Relaxed structures from a DFT study of MoH2Cp2 adsorbed on Si-terminated tetragonal MoSi2(112) precovered with 15.7 Si per nm²

They can include metastable forms and reference structures, such as a clean host or a free molecule. Learned potentials proposed many of the starting structures, and made any amorphous part.

A slab (C10H12Mo33Si106), relaxed in rev-vdW-DF2 with the first 64 atoms held:
161
Lattice="12.8556 0 0 -0.0108 12.8556 0 0 0 30" pbc="T T F"
Si 0.033 0.033 6
Si 6.461 0.033 6
Si 3.244 3.247 6
Si 9.672 3.247 6
Si 0.028 6.461 6
Si 6.456 6.461 6
Si 3.239 9.675 6
Si 9.667 9.675 6
Si 4.03 0.817 6.673
Si 10.458 0.817 6.673
Si 0.814 4.031 6.673
Si 7.242 4.031 6.673
Si 4.025 7.245 6.673
Si 10.453 7.245 6.673
Si 0.808 10.459 6.673
Si 7.236 10.459 6.673
Mo 1.63 1.631 7.321
Mo 8.058 1.631 7.321
Mo 4.841 4.845 7.321
Mo 11.269 4.845 7.321
Mo 1.624 8.059 7.321
Mo 8.052 8.059 7.321
Mo 4.836 11.273 7.321
Mo 11.263 11.273 7.321
Si 5.657 2.445 7.968
Si 12.085 2.445 7.968
Si 2.44 5.659 7.968
Si 8.868 5.659 7.968
Si 5.652 8.873 7.968
Si 12.079 8.873 7.968
Si 2.435 12.087 7.968
Si 8.863 12.087 7.968
Si 0.015 0.015 8.641
Si 6.443 0.015 8.641
Si 3.226 3.229 8.641
Si 9.654 3.229 8.641
Si 0.01 6.443 8.641
Si 6.438 6.443 8.641
Si 3.221 9.657 8.641
Si 9.649 9.657 8.641
Mo 4.042 0.829 9.289
Mo 10.47 0.829 9.289
Mo 0.826 4.043 9.289
Mo 7.253 4.043 9.289
Mo 4.037 7.257 9.289
Mo 10.465 7.257 9.289
Mo 0.82 10.471 9.289
Mo 7.248 10.471 9.289
Si 1.642 1.643 9.937
Si 8.069 1.643 9.937
Si 4.853 4.857 9.937
Si 11.281 4.857 9.937
Si 1.636 8.071 9.937
Si 8.064 8.071 9.937
Si 4.847 11.285 9.937
Si 11.275 11.285 9.937
Si 5.639 2.427 10.609
Si 12.066 2.427 10.609
Si 2.422 5.641 10.609
Si 8.85 5.641 10.609
Si 5.633 8.855 10.609
Si 12.061 8.855 10.609
Si 2.417 12.069 10.609
Si 8.845 12.069 10.609
Mo 6.467 6.451 11.202
Mo 0.047 0.021 11.288
Mo 6.435 0.019 11.294
Mo 3.237 3.235 11.273
Mo 9.664 3.238 11.291
Mo -0.004 6.458 11.323
Mo 3.224 9.669 11.301
Mo 9.661 9.671 11.325
Si 4.038 0.833 11.886
Si 10.454 0.834 11.921
Si 0.823 4.003 11.864
Si 7.264 4.062 11.867
Si 4.047 7.235 11.887
Si 10.47 7.264 11.909
Si 0.84 10.46 11.927
Si 7.247 10.452 11.87
Si 4.791 4.833 12.543
Si 1.637 8.022 12.544
Si 8.02 8.006 12.458
Si 8.022 1.623 12.566
Si 1.675 1.65 12.647
Si 11.262 4.814 12.63
Si 4.844 11.209 12.614
Si 11.266 11.278 12.62
Mo 2.361 5.606 13.146
Mo 5.65 2.451 13.213
Mo 5.668 8.776 13.189
Mo 8.747 12.077 13.242
Mo 12.083 2.366 13.269
Mo 8.886 5.677 13.286
Mo 12.096 8.899 13.334
Mo 2.466 12.056 13.381
Si 0.117 0.042 13.811
Si 9.552 3.232 13.813
Si 6.354 0.058 13.855
Si 12.826 6.534 13.925
Si 3.31 9.537 13.868
Si 3.161 3.342 14.032
Si 9.593 9.762 13.981
Si 6.589 4.916 14.225
Si 4.631 6.629 14.304
Si 0.645 4.237 14.415
Si 3.972 0.96 14.459
Si 7.082 10.426 14.477
Si 10.706 0.091 14.619
Si 10.351 7.327 14.575
Si 7.382 7.381 14.696
Si 0.5 10.64 14.819
Si 7.48 2.466 15.013
Si 1.445 8.316 15.079
Si 8.099 0.257 15.625
Si 10.916 2.543 15.74
Si 9.731 4.785 15.707
Si 2.33 6.141 15.693
Si 5.025 8.966 15.723
Si 0.455 2.325 15.78
Si 4.731 3.171 15.762
Si 3.475 10.987 15.815
Si 2.009 0.395 15.911
Si 11 9.867 15.936
Si 11.876 5.781 16.159
Si 8.642 8.803 16.245
Si 5.682 12.303 16.197
Si 5.99 5.078 16.515
Si 4.355 6.873 16.766
Si 11.088 12.096 16.841
Si 6.729 10.223 16.888
Si 4.145 1.145 16.954
Si 0.89 4.543 16.963
Si 10.657 7.761 17.035
Si 0.525 11.726 16.982
Si 7.936 3.792 17.051
Si 1.8 9.751 17.107
Si 9.641 1.113 17.214
H 7.369 2.03 17.886
H 10.244 4.918 18.542
H 7.549 12.585 18.611
H 11.583 2.586 18.797
H 7.269 3.603 19.05
Mo 8.509 2.436 19.116
C 10.078 4.164 19.307
C 10.776 2.928 19.442
C 7.692 0.256 19.556
H 5.839 1.524 19.614
C 6.755 1.196 20.105
C 9.167 4.267 20.402
C 10.327 2.293 20.645
H 8.499 5.102 20.594
H 9.216 11.824 20.567
C 8.413 12.555 20.663
H 10.681 1.343 21.032
C 9.344 3.122 21.236
C 6.937 1.176 21.528
C 7.938 0.247 21.857
H 6.382 1.795 22.233
H 8.806 2.918 22.155
H 8.325 0.051 22.856

A slab (C10H12Mo33Si106), relaxed in rev-vdW-DF2 with the first 64 atoms held:
161
Lattice="12.8556 0 0 -0.0108 12.8556 0 0 0 30" pbc="T T F"
Si 0.033 0.033 6
Si 6.461 0.033 6
Si 3.244 3.247 6
Si 9.672 3.247 6
Si 0.028 6.461 6
Si 6.456 6.461 6
Si 3.239 9.675 6
Si 9.667 9.675 6
Si 4.03 0.817 6.673
Si 10.458 0.817 6.673
Si 0.814 4.031 6.673
Si 7.242 4.031 6.673
Si 4.025 7.245 6.673
Si 10.453 7.245 6.673
Si 0.808 10.459 6.673
Si 7.236 10.459 6.673
Mo 1.63 1.631 7.321
Mo 8.058 1.631 7.321
Mo 4.841 4.845 7.321
Mo 11.269 4.845 7.321
Mo 1.624 8.059 7.321
Mo 8.052 8.059 7.321
Mo 4.836 11.273 7.321
Mo 11.263 11.273 7.321
Si 5.657 2.445 7.968
Si 12.085 2.445 7.968
Si 2.44 5.659 7.968
Si 8.868 5.659 7.968
Si 5.652 8.873 7.968
Si 12.079 8.873 7.968
Si 2.435 12.087 7.968
Si 8.863 12.087 7.968
Si 0.015 0.015 8.641
Si 6.443 0.015 8.641
Si 3.226 3.229 8.641
Si 9.654 3.229 8.641
Si 0.01 6.443 8.641
Si 6.438 6.443 8.641
Si 3.221 9.657 8.641
Si 9.649 9.657 8.641
Mo 4.042 0.829 9.289
Mo 10.47 0.829 9.289
Mo 0.826 4.043 9.289
Mo 7.253 4.043 9.289
Mo 4.037 7.257 9.289
Mo 10.465 7.257 9.289
Mo 0.82 10.471 9.289
Mo 7.248 10.471 9.289
Si 1.642 1.643 9.937
Si 8.069 1.643 9.937
Si 4.853 4.857 9.937
Si 11.281 4.857 9.937
Si 1.636 8.071 9.937
Si 8.064 8.071 9.937
Si 4.847 11.285 9.937
Si 11.275 11.285 9.937
Si 5.639 2.427 10.609
Si 12.066 2.427 10.609
Si 2.422 5.641 10.609
Si 8.85 5.641 10.609
Si 5.633 8.855 10.609
Si 12.061 8.855 10.609
Si 2.417 12.069 10.609
Si 8.845 12.069 10.609
Mo 0.039 0.027 11.216
Mo 6.447 6.45 11.226
Mo 6.431 0.026 11.282
Mo 3.23 3.247 11.305
Mo 9.664 3.242 11.28
Mo 0.004 6.434 11.337
Mo 3.237 9.66 11.283
Mo 9.66 9.667 11.327
Si 4.059 0.815 11.906
Si 10.46 0.831 11.876
Si 0.81 4.03 11.899
Si 7.273 4.049 11.856
Si 4.037 7.262 11.885
Si 10.486 7.263 11.91
Si 0.837 10.509 11.949
Si 7.243 10.473 11.881
Si 1.609 1.574 12.501
Si 7.995 1.647 12.537
Si 1.613 8.036 12.537
Si 8.001 7.989 12.5
Si 4.809 4.87 12.576
Si 4.864 11.261 12.632
Si 11.301 11.262 12.55
Si 11.267 4.777 12.652
Mo 5.625 2.467 13.197
Mo 5.668 8.774 13.208
Mo 8.733 12.134 13.181
Mo 12.084 2.321 13.26
Mo 2.36 5.642 13.255
Mo 8.877 5.649 13.251
Mo 12.116 8.889 13.313
Mo 2.48 12.046 13.266
Si 9.665 3.153 13.835
Si 3.288 9.599 13.836
Si 12.831 6.467 13.938
Si 6.38 0.135 13.982
Si 3.235 3.314 13.955
Si 9.565 9.842 13.975
Si 6.798 4.621 14.229
Si 11.098 0.076 14.262
Si 4.519 6.745 14.351
Si 3.76 0.969 14.541
Si 0.906 3.808 14.465
Si 10.234 7.437 14.479
Si 7.087 10.539 14.466
Si 0.76 0.585 14.592
Si 7.211 7.173 14.75
Si 0.432 10.942 14.66
Si 8.678 1.052 15.106
Si 1.341 8.595 15.055
Si 6.847 2.486 15.529
Si 9.607 4.739 15.682
Si 5.009 9.229 15.698
Si 3.441 11.217 15.672
Si 11.117 2.665 15.796
Si 2.204 6.485 15.758
Si 11.109 9.96 15.763
Si 4.663 3.401 15.882
Si 8.569 8.751 16.046
Si 11.584 6.003 16.081
Si 5.878 5.615 16.322
Si 5.466 12.423 16.263
Si 10.987 12.236 16.551
Si 0.426 3.258 16.691
Si 1.622 1.218 16.817
Si 4.222 7.246 16.81
Si 6.802 10.378 16.86
Si 3.994 1.352 16.963
Si 10.596 8.002 17.037
Si 1.683 10.222 16.963
Si 7.69 4.16 17.058
Si 0.38 12.139 17.097
Si 9.734 1.28 17.233
Si 0.644 5.464 17.371
H 10.88 4.731 18.376
H 0.063 6.834 18.579
H 3.102 5.314 18.792
H 2.319 7.92 18.848
C 11.227 4.812 19.405
H 12.515 2.997 19.624
C 2.628 5.823 19.628
C 2.255 7.21 19.673
C 12.083 3.892 20.067
Mo 0.351 5.972 20.064
H 10.244 6.699 20.081
H 12.543 7.501 20.202
C 10.886 5.853 20.31
C 2.365 5.278 20.914
C 1.823 7.522 20.995
H 2.528 4.244 21.207
H 1.507 8.5 21.343
C 12.251 4.352 21.406
C 11.524 5.574 21.561
C 1.871 6.328 21.76
H 12.844 3.863 22.174
H 11.434 6.164 22.468
H 1.586 6.228 22.804

A slab (C10H12Mo33Si106), relaxed in rev-vdW-DF2 with the first 64 atoms held:
161
Lattice="12.8556 0 0 -0.0108 12.8556 0 0 0 30" pbc="T T F"
Si 0.033 0.033 6
Si 6.461 0.033 6
Si 3.244 3.247 6
Si 9.672 3.247 6
Si 0.028 6.461 6
Si 6.456 6.461 6
Si 3.239 9.675 6
Si 9.667 9.675 6
Si 4.03 0.817 6.673
Si 10.458 0.817 6.673
Si 0.814 4.031 6.673
Si 7.242 4.031 6.673
Si 4.025 7.245 6.673
Si 10.453 7.245 6.673
Si 0.808 10.459 6.673
Si 7.236 10.459 6.673
Mo 1.63 1.631 7.321
Mo 8.058 1.631 7.321
Mo 4.841 4.845 7.321
Mo 11.269 4.845 7.321
Mo 1.624 8.059 7.321
Mo 8.052 8.059 7.321
Mo 4.836 11.273 7.321
Mo 11.263 11.273 7.321
Si 5.657 2.445 7.968
Si 12.085 2.445 7.968
Si 2.44 5.659 7.968
Si 8.868 5.659 7.968
Si 5.652 8.873 7.968
Si 12.079 8.873 7.968
Si 2.435 12.087 7.968
Si 8.863 12.087 7.968
Si 0.015 0.015 8.641
Si 6.443 0.015 8.641
Si 3.226 3.229 8.641
Si 9.654 3.229 8.641
Si 0.01 6.443 8.641
Si 6.438 6.443 8.641
Si 3.221 9.657 8.641
Si 9.649 9.657 8.641
Mo 4.042 0.829 9.289
Mo 10.47 0.829 9.289
Mo 0.826 4.043 9.289
Mo 7.253 4.043 9.289
Mo 4.037 7.257 9.289
Mo 10.465 7.257 9.289
Mo 0.82 10.471 9.289
Mo 7.248 10.471 9.289
Si 1.642 1.643 9.937
Si 8.069 1.643 9.937
Si 4.853 4.857 9.937
Si 11.281 4.857 9.937
Si 1.636 8.071 9.937
Si 8.064 8.071 9.937
Si 4.847 11.285 9.937
Si 11.275 11.285 9.937
Si 5.639 2.427 10.609
Si 12.066 2.427 10.609
Si 2.422 5.641 10.609
Si 8.85 5.641 10.609
Si 5.633 8.855 10.609
Si 12.061 8.855 10.609
Si 2.417 12.069 10.609
Si 8.845 12.069 10.609
Mo 0.046 0.03 11.283
Mo 6.438 0.018 11.284
Mo 3.231 3.238 11.274
Mo 9.671 3.235 11.306
Mo 6.455 6.432 11.252
Mo -0.003 6.459 11.318
Mo 3.227 9.673 11.3
Mo 9.663 9.677 11.327
Si 7.301 3.998 11.799
Si 4.04 0.835 11.886
Si 10.45 0.839 11.914
Si 0.811 4.009 11.862
Si 4.038 7.256 11.871
Si 10.475 7.271 11.907
Si 7.248 10.447 11.875
Si 0.838 10.473 11.922
Si 4.72 4.851 12.497
Si 1.626 8.031 12.537
Si 8.014 8.001 12.527
Si 8.02 1.617 12.598
Si 1.674 1.668 12.644
Si 11.267 4.809 12.644
Si 4.855 11.209 12.617
Si 11.27 11.281 12.608
Mo 5.668 2.459 13.196
Mo 2.364 5.616 13.157
Mo 5.66 8.749 13.212
Mo 12.067 2.37 13.29
Mo 8.901 5.681 13.262
Mo 12.12 8.92 13.346
Mo 8.729 12.092 13.251
Mo 2.478 12.069 13.376
Si 6.332 0.039 13.84
Si 0.154 0.078 13.813
Si 9.525 3.227 13.864
Si 6.585 4.883 13.943
Si 12.81 6.54 13.92
Si 3.303 9.565 13.861
Si 3.153 3.322 14.015
Si 9.558 9.766 13.967
Si 4.47 6.699 14.338
Si 0.641 4.235 14.424
Si 10.75 0.093 14.54
Si 4.002 0.968 14.471
Si 10.31 7.366 14.544
Si 7.077 10.429 14.487
Si 7.284 7.264 14.834
Si 0.559 10.688 14.834
Si 1.421 8.377 15.059
Si 7.401 2.555 15.166
Si 8.039 0.327 15.624
Si 4.855 3.255 15.685
Si 9.713 4.851 15.698
Si 2.237 6.211 15.697
Si 4.996 9.027 15.727
Si 0.399 2.344 15.812
Si 10.857 2.569 15.831
Si 11.053 9.84 15.811
Si 3.495 11.052 15.792
Si 1.979 0.461 15.889
Si 11.857 5.84 16.143
Si 5.969 5.558 16.21
Si 8.637 8.785 16.199
Si 5.652 12.347 16.228
Si 11.202 12.021 16.714
Si 4.098 1.227 16.912
Si 4.194 7.035 16.854
Si 6.737 10.251 16.893
Si 7.8 4.218 17.037
Si 0.849 4.581 16.971
Si 10.687 7.829 16.997
Si 0.61 11.765 17.028
Si 9.736 0.873 17.15
Si 1.858 9.776 17.093
H 6.536 1.665 18.111
H 10.635 4.276 18.251
H 9.266 1.348 18.496
H 5.049 3.905 18.566
C 6.454 2.209 19.048
H 9.317 6.536 18.967
C 10.128 4.455 19.196
H 7.067 5.429 19.233
C 5.684 3.397 19.287
Mo 7.852 3.993 19.64
C 9.428 5.643 19.577
C 7.09 1.859 20.257
H 10.495 2.544 20.282
C 10.073 3.547 20.275
H 7.771 1.022 20.394
C 5.831 3.766 20.666
C 8.962 5.483 20.927
H 5.324 4.583 21.169
C 6.708 2.81 21.255
C 9.367 4.178 21.347
H 8.46 6.236 21.525
H 7.021 2.794 22.295
H 9.19 3.741 22.325

A slab (C10H12Mo33Si106), relaxed in rev-vdW-DF2 with the first 64 atoms held:
161
Lattice="12.8556 0 0 -0.0108 12.8556 0 0 0 30" pbc="T T F"
Si 0.033 0.033 6
Si 6.461 0.033 6
Si 3.244 3.247 6
Si 9.672 3.247 6
Si 0.028 6.461 6
Si 6.456 6.461 6
Si 3.239 9.675 6
Si 9.667 9.675 6
Si 4.03 0.817 6.673
Si 10.458 0.817 6.673
Si 0.814 4.031 6.673
Si 7.242 4.031 6.673
Si 4.025 7.245 6.673
Si 10.453 7.245 6.673
Si 0.808 10.459 6.673
Si 7.236 10.459 6.673
Mo 1.63 1.631 7.321
Mo 8.058 1.631 7.321
Mo 4.841 4.845 7.321
Mo 11.269 4.845 7.321
Mo 1.624 8.059 7.321
Mo 8.052 8.059 7.321
Mo 4.836 11.273 7.321
Mo 11.263 11.273 7.321
Si 5.657 2.445 7.968
Si 12.085 2.445 7.968
Si 2.44 5.659 7.968
Si 8.868 5.659 7.968
Si 5.652 8.873 7.968
Si 12.079 8.873 7.968
Si 2.435 12.087 7.968
Si 8.863 12.087 7.968
Si 0.015 0.015 8.641
Si 6.443 0.015 8.641
Si 3.226 3.229 8.641
Si 9.654 3.229 8.641
Si 0.01 6.443 8.641
Si 6.438 6.443 8.641
Si 3.221 9.657 8.641
Si 9.649 9.657 8.641
Mo 4.042 0.829 9.289
Mo 10.47 0.829 9.289
Mo 0.826 4.043 9.289
Mo 7.253 4.043 9.289
Mo 4.037 7.257 9.289
Mo 10.465 7.257 9.289
Mo 0.82 10.471 9.289
Mo 7.248 10.471 9.289
Si 1.642 1.643 9.937
Si 8.069 1.643 9.937
Si 4.853 4.857 9.937
Si 11.281 4.857 9.937
Si 1.636 8.071 9.937
Si 8.064 8.071 9.937
Si 4.847 11.285 9.937
Si 11.275 11.285 9.937
Si 5.639 2.427 10.609
Si 12.066 2.427 10.609
Si 2.422 5.641 10.609
Si 8.85 5.641 10.609
Si 5.633 8.855 10.609
Si 12.061 8.855 10.609
Si 2.417 12.069 10.609
Si 8.845 12.069 10.609
Mo 0.032 0.02 11.215
Mo 6.45 6.449 11.221
Mo 6.43 0.026 11.286
Mo 3.227 3.248 11.296
Mo 9.661 3.238 11.274
Mo 0.019 6.449 11.281
Mo 3.231 9.667 11.277
Mo 9.66 9.654 11.364
Si 4.053 0.822 11.917
Si 10.457 0.837 11.876
Si 0.814 4.026 11.885
Si 7.267 4.06 11.873
Si 4.042 7.258 11.884
Si 10.48 7.265 11.93
Si 7.243 10.469 11.888
Si 0.831 10.507 11.952
Si 1.59 1.587 12.479
Si 7.999 1.653 12.536
Si 1.605 8.039 12.538
Si 8.007 7.973 12.534
Si 4.833 4.874 12.59
Si 4.847 11.264 12.629
Si 11.295 11.251 12.56
Si 11.281 4.808 12.673
Mo 12.075 2.337 13.243
Mo 5.618 2.474 13.191
Mo 2.376 5.653 13.223
Mo 5.644 8.78 13.204
Mo 8.752 12.127 13.187
Mo 8.882 5.62 13.252
Mo 2.456 12.067 13.253
Mo 12.12 8.854 13.358
Si 9.675 3.176 13.849
Si 0.024 6.392 13.842
Si 3.266 9.621 13.835
Si 3.18 3.345 13.933
Si 6.377 0.137 13.953
Si 9.56 9.808 14.027
Si 11.123 0.102 14.253
Si 6.872 4.527 14.316
Si 4.442 6.79 14.387
Si 3.642 1.041 14.537
Si 0.753 3.956 14.465
Si 10.617 7.035 14.545
Si 7.085 10.536 14.458
Si 0.774 0.694 14.608
Si 0.382 11.011 14.591
Si 7.15 7.117 14.709
Si 8.707 1.096 15.075
Si 1.324 8.646 15.055
Si 6.758 2.342 15.545
Si 3.456 11.264 15.643
Si 4.952 9.212 15.706
Si 11.169 2.81 15.827
Si 4.618 3.431 15.821
Si 9.568 4.783 15.787
Si 2.075 6.519 15.797
Si 11.119 9.959 15.819
Si 8.437 8.734 15.969
Si 5.776 5.613 16.302
Si 5.451 12.495 16.254
Si 10.995 12.261 16.537
Si 0.373 3.654 16.749
Si 11.251 6.252 16.705
Si 1.535 1.526 16.824
Si 6.748 10.379 16.823
Si 3.922 1.421 16.949
Si 4.113 7.252 16.874
Si 1.593 10.416 16.851
Si 7.574 4.107 16.983
Si 0.388 12.385 17.077
Si 9.782 1.345 17.183
Si 10.288 8.278 17.361
Si 0.59 5.853 17.649
H 7.915 7.058 18.259
H 12.336 9.875 18.561
H 9.269 9.655 18.746
C 8.115 7.33 19.293
H 10.851 7.413 19.4
H 6.94 9.226 19.537
C 11.834 9.834 19.526
H 10.47 11.625 19.481
H 9.384 5.624 19.995
C 7.583 8.47 19.981
Mo 9.898 8.668 19.985
C 10.871 10.773 20.027
C 8.879 6.56 20.219
H -0.003 8.087 20.49
C 12.136 8.901 20.568
C 8.033 8.403 21.327
C 10.565 10.4 21.362
C 8.838 7.229 21.473
C 11.344 9.246 21.696
H 9.858 10.905 22.016
H 7.806 9.121 22.111
H 9.334 6.902 22.383
H 11.329 8.723 22.649

A slab (Mo32Si106), relaxed in rev-vdW-DF2 with the first 64 atoms held:
138
Lattice="12.8556 0 0 -0.0108 12.8556 0 0 0 30" pbc="T T F"
Si 0.033 0.033 6
Si 6.461 0.033 6
Si 3.244 3.247 6
Si 9.672 3.247 6
Si 0.028 6.461 6
Si 6.456 6.461 6
Si 3.239 9.675 6
Si 9.667 9.675 6
Si 4.03 0.817 6.673
Si 10.458 0.817 6.673
Si 0.814 4.031 6.673
Si 7.242 4.031 6.673
Si 4.025 7.245 6.673
Si 10.453 7.245 6.673
Si 0.808 10.459 6.673
Si 7.236 10.459 6.673
Mo 1.63 1.631 7.321
Mo 8.058 1.631 7.321
Mo 4.841 4.845 7.321
Mo 11.269 4.845 7.321
Mo 1.624 8.059 7.321
Mo 8.052 8.059 7.321
Mo 4.836 11.273 7.321
Mo 11.263 11.273 7.321
Si 5.657 2.445 7.968
Si 12.085 2.445 7.968
Si 2.44 5.659 7.968
Si 8.868 5.659 7.968
Si 5.652 8.873 7.968
Si 12.079 8.873 7.968
Si 2.435 12.087 7.968
Si 8.863 12.087 7.968
Si 0.015 0.015 8.641
Si 6.443 0.015 8.641
Si 3.226 3.229 8.641
Si 9.654 3.229 8.641
Si 0.01 6.443 8.641
Si 6.438 6.443 8.641
Si 3.221 9.657 8.641
Si 9.649 9.657 8.641
Mo 4.042 0.829 9.289
Mo 10.47 0.829 9.289
Mo 0.826 4.043 9.289
Mo 7.253 4.043 9.289
Mo 4.037 7.257 9.289
Mo 10.465 7.257 9.289
Mo 0.82 10.471 9.289
Mo 7.248 10.471 9.289
Si 1.642 1.643 9.937
Si 8.069 1.643 9.937
Si 4.853 4.857 9.937
Si 11.281 4.857 9.937
Si 1.636 8.071 9.937
Si 8.064 8.071 9.937
Si 4.847 11.285 9.937
Si 11.275 11.285 9.937
Si 5.639 2.427 10.609
Si 12.066 2.427 10.609
Si 2.422 5.641 10.609
Si 8.85 5.641 10.609
Si 5.633 8.855 10.609
Si 12.061 8.855 10.609
Si 2.417 12.069 10.609
Si 8.845 12.069 10.609
Mo 0.026 0.014 11.242
Mo 6.453 6.448 11.221
Mo 6.429 0.028 11.283
Mo 3.232 3.243 11.296
Mo 9.667 3.246 11.274
Mo 0.01 6.445 11.329
Mo 3.236 9.664 11.277
Mo 9.659 9.661 11.329
Si 4.058 0.818 11.922
Si 10.451 0.842 11.852
Si 0.821 4.029 11.895
Si 7.271 4.062 11.878
Si 4.043 7.254 11.888
Si 10.485 7.273 11.926
Si 7.237 10.465 11.877
Si 0.83 10.509 11.957
Si 1.607 1.577 12.501
Si 7.994 1.658 12.529
Si 1.615 8.03 12.522
Si 8.005 7.981 12.514
Si 11.276 11.249 12.549
Si 11.281 4.79 12.639
Si 4.831 4.874 12.591
Si 4.855 11.265 12.639
Mo 12.092 2.333 13.229
Mo 5.631 2.471 13.2
Mo 2.366 5.638 13.238
Mo 5.662 8.766 13.202
Mo 8.74 12.132 13.162
Mo 8.899 5.641 13.262
Mo 12.12 8.89 13.319
Mo 2.444 12.042 13.286
Si 3.3 9.599 13.835
Si 9.707 3.172 13.853
Si 3.231 3.33 13.943
Si 6.363 0.131 13.97
Si 12.817 6.425 13.965
Si 9.56 9.843 13.978
Si 11.009 0.196 14.236
Si 6.866 4.577 14.306
Si 4.479 6.754 14.383
Si 0.842 3.88 14.462
Si 7.071 10.548 14.454
Si 0.729 0.62 14.626
Si 3.641 1.022 14.568
Si 10.343 7.35 14.554
Si 7.19 7.159 14.737
Si 0.575 10.841 14.757
Si 8.683 1.073 15.042
Si 1.407 8.507 15.005
Si 6.831 2.424 15.543
Si 9.68 4.775 15.716
Si 4.998 9.187 15.699
Si 11.197 9.899 15.68
Si 3.476 11.218 15.677
Si 11.287 2.799 15.78
Si 2.172 6.41 15.808
Si 4.668 3.414 15.863
Si 8.548 8.739 16.006
Si 5.848 5.62 16.329
Si 11.657 6.01 16.312
Si 5.47 12.451 16.264
Si 11.273 12.157 16.472
Si 1.603 1.424 16.805
Si 0.502 3.561 16.758
Si 6.781 10.37 16.83
Si 4.175 7.236 16.866
Si 9.987 1.177 16.997
Si 3.98 1.389 16.96
Si 7.69 4.172 16.977
Si 10.563 8.038 17.047
Si 1.727 10.23 16.983
Si 0.578 12.241 17.224
Si 0.744 5.732 17.696
